Relaxed structures from a DFT study of CH3C(CH)O adsorbed on Ru(0001)

They can include metastable forms and reference structures, such as a clean host or a free molecule. Learned potentials proposed many of the starting structures, and made any amorphous part.

A slab (C3H4ORu64), relaxed in rev-vdW-DF2 with the first 32 atoms held:
72
Lattice="10.8425 0 0 -5.4212 9.3898 0 0 0 25" pbc="T T F"
Ru 0 1.565 6
Ru 2.711 1.565 6
Ru 5.421 1.565 6
Ru 8.132 1.565 6
Ru -1.355 3.912 6
Ru 1.355 3.912 6
Ru 4.066 3.912 6
Ru 6.777 3.912 6
Ru -2.711 6.26 6
Ru 0 6.26 6
Ru 2.711 6.26 6
Ru 5.421 6.26 6
Ru -4.066 8.607 6
Ru -1.355 8.607 6
Ru 1.355 8.607 6
Ru 4.066 8.607 6
Ru 1.355 0.783 8.138
Ru 4.066 0.783 8.138
Ru 6.777 0.783 8.138
Ru 9.487 0.783 8.138
Ru 0 3.13 8.138
Ru 2.711 3.13 8.138
Ru 5.421 3.13 8.138
Ru 8.132 3.13 8.138
Ru -1.355 5.477 8.138
Ru 1.355 5.477 8.138
Ru 4.066 5.477 8.138
Ru 6.777 5.477 8.138
Ru -2.711 7.825 8.138
Ru 0 7.825 8.138
Ru 2.711 7.825 8.138
Ru 5.421 7.825 8.138
Ru -1.341 8.604 10.246
Ru 4.064 8.602 10.243
Ru 0.007 1.557 10.268
Ru 2.718 1.558 10.269
Ru 5.428 1.56 10.271
Ru 8.139 1.56 10.274
Ru -1.346 3.905 10.273
Ru 1.364 3.903 10.263
Ru 4.072 3.904 10.274
Ru 6.784 3.901 10.279
Ru -2.696 6.259 10.269
Ru 0.005 6.257 10.268
Ru 2.72 6.256 10.266
Ru 5.419 6.26 10.271
Ru -4.06 8.599 10.268
Ru 1.363 8.598 10.276
Ru 4.092 0.782 12.322
Ru 6.778 0.772 12.334
Ru 9.469 0.78 12.322
Ru -0.007 3.144 12.326
Ru 2.724 3.144 12.327
Ru 5.418 3.111 12.333
Ru 8.143 3.11 12.332
Ru -1.329 5.458 12.332
Ru 1.357 5.472 12.333
Ru 4.045 5.456 12.333
Ru 6.779 5.452 12.325
Ru -0.006 7.817 12.33
Ru 2.722 7.818 12.33
Ru 1.359 0.777 12.374
Ru -2.723 7.784 12.368
Ru 5.437 7.785 12.37
C -4.059 7.557 14.014
O 1.348 0.519 14.434
H 6.784 6.614 14.594
C -4.082 8.704 14.874
C -4.114 8.54 16.366
H -3.228 7.975 16.697
H 5.842 7.957 16.659
H 1.289 0.127 16.862

A slab (C3H4ORu64), relaxed in rev-vdW-DF2 with the first 32 atoms held:
72
Lattice="10.8425 0 0 -5.4212 9.3898 0 0 0 25" pbc="T T F"
Ru 0 1.565 6
Ru 2.711 1.565 6
Ru 5.421 1.565 6
Ru 8.132 1.565 6
Ru -1.355 3.912 6
Ru 1.355 3.912 6
Ru 4.066 3.912 6
Ru 6.777 3.912 6
Ru -2.711 6.26 6
Ru 0 6.26 6
Ru 2.711 6.26 6
Ru 5.421 6.26 6
Ru -4.066 8.607 6
Ru -1.355 8.607 6
Ru 1.355 8.607 6
Ru 4.066 8.607 6
Ru 1.355 0.783 8.138
Ru 4.066 0.783 8.138
Ru 6.777 0.783 8.138
Ru 9.487 0.783 8.138
Ru 0 3.13 8.138
Ru 2.711 3.13 8.138
Ru 5.421 3.13 8.138
Ru 8.132 3.13 8.138
Ru -1.355 5.477 8.138
Ru 1.355 5.477 8.138
Ru 4.066 5.477 8.138
Ru 6.777 5.477 8.138
Ru -2.711 7.825 8.138
Ru 0 7.825 8.138
Ru 2.711 7.825 8.138
Ru 5.421 7.825 8.138
Ru 0.011 1.569 10.244
Ru 2.713 6.248 10.244
Ru 2.718 1.561 10.273
Ru 5.421 1.565 10.279
Ru 8.147 1.567 10.27
Ru -1.349 3.907 10.268
Ru 1.357 3.912 10.274
Ru 4.073 3.908 10.273
Ru 6.781 3.912 10.273
Ru -2.709 6.259 10.264
Ru 0.008 6.257 10.268
Ru 5.424 6.257 10.269
Ru -4.062 8.606 10.269
Ru -1.352 8.603 10.273
Ru 1.361 8.593 10.27
Ru 4.069 8.605 10.265
Ru 1.37 0.804 12.322
Ru 4.051 0.782 12.333
Ru 6.763 0.79 12.327
Ru -0.007 3.122 12.33
Ru 2.709 3.131 12.335
Ru 5.414 3.144 12.333
Ru 8.132 3.16 12.333
Ru -1.359 5.479 12.334
Ru 1.358 5.487 12.33
Ru 4.055 5.454 12.322
Ru 6.787 5.46 12.327
Ru -2.69 7.824 12.327
Ru -0.026 7.809 12.333
Ru 9.451 0.783 12.367
Ru 5.421 7.825 12.375
Ru 2.692 7.856 12.367
C 3.155 9.134 14.012
O 5.189 7.956 14.438
H 7.757 0.217 14.589
C 4.145 8.558 14.874
C 3.998 8.641 16.367
H 9.402 0.306 16.679
H 3.04 8.194 16.674
H 4.825 8.123 16.865
